Tetragonal CsTlRuBr6 from first principles

This crystal was derived from KTlRuF6 (F-43m; itself a constructed crystal) by replacing K by Cs, then replacing F by Br, then rearranging the Cs and Tl atoms into a pattern of space group P42/mmc.

The geometry is from r2SCAN (VASP, 450 eV cutoff) under symmetry constraints. Values from PBEsol (VASP) follow a separate relaxation.

Computing times, on virtual CPUs of a shared Intel Xeon server
Method | k-points | One run
r2SCAN (VASP) | 5×5×3 | not given
r2SCAN (GPAW) | 5×5×3 | 9.9 min on 8 CPUs
PBEsol (VASP) | 5×5×3 | not given
HSE06 (VASP) | 3×3×2 | not given
PBEsol+DMFT (w2dynamics) | 6×6×4 | not given
One run is the wall time to compute the 18-atom cell from scratch, at fixed geometry with those k-points, plus any analysis of its bands, orbitals and charges, which differs between methods. DMFT's k-points and times are for primitive cells, which can have fewer atoms, and one run covers its bands and all the iterations of its loop.

r2SCAN often misses the gap of magnetic compounds like this one. The formation energy's elemental references include the Br2 molecule. The density of states is a broadened average over interpolated bands, and can be 20% or more from the value at the Fermi level itself. Bulk CsTlRuBr6 (P42/mmc order) was computed with parallel spins. At its relaxed geometry under PBEsol, one antiparallel start ends about 25 meV per magnetic atom higher, and no other order was tried. The k-mesh alone can make changes of about 3% in the density of states, so its trend here is hardly resolved. A review of the runs doubts the formation energy and density of states from r2SCAN (VASP), as the run may have ended in a false, metastable or unconverged electronic or spin state.

Property | Method and value
Formation energy (eV/atom) | r2SCAN gives −1.066, PBEsol gives −0.907
Spin moment per atom (μB) | r2SCAN gives 0.22, PBEsol gives 0.22
Volume per atom (Å³) | r2SCAN gives 32.18, PBEsol gives 30.05
Density of states within 0.4 eV of E_F (states/eV per atom) | r2SCAN gives 0.43, PBEsol gives 0.47

It has no band gap in r2SCAN, and the states at the Fermi level are mainly Ru d and Br p. In GPAW, r2SCAN gives a density of states within 0.4 eV of E_F of 0.38 states/eV per atom. Dynamical mean-field theory (PBEsol+DMFT in w2dynamics; U = 4.8 eV and J = 0.62 eV on Ru d; a static U of 3 eV on Br p) describes the paramagnet at 600 K. Such results depend on U and J, and a gap is typically 0.6 eV off. The paramagnet is an insulator, whose states are 61% Ru d just below the gap and 77% just above. It has a gap of about 0.4 eV and unscreened d moments of up to 1.7 μB.

At 0 K, the machine-learned potential PET-OMat-S finds a vibration that is very soft or unstable. In r2SCAN another ordering, of space group P4/nmm, lies 5 meV/atom lower.

data_CsTlRuBr6
_symmetry_space_group_name_H-M 'P42/mmc'
_symmetry_Int_Tables_number 131
_cell_length_a 7.46
_cell_length_b 7.46
_cell_length_c 10.407
_cell_angle_alpha 90
_cell_angle_beta 90
_cell_angle_gamma 90
loop_
_atom_site_label
_atom_site_fract_x
_atom_site_fract_y
_atom_site_fract_z
Br1 0.2679 0.2416 0
Br2 0.5 0 0.239
Cs1 0 0 0.25
Tl1 0.5 0.5 0.25
Ru1 0.5 0 0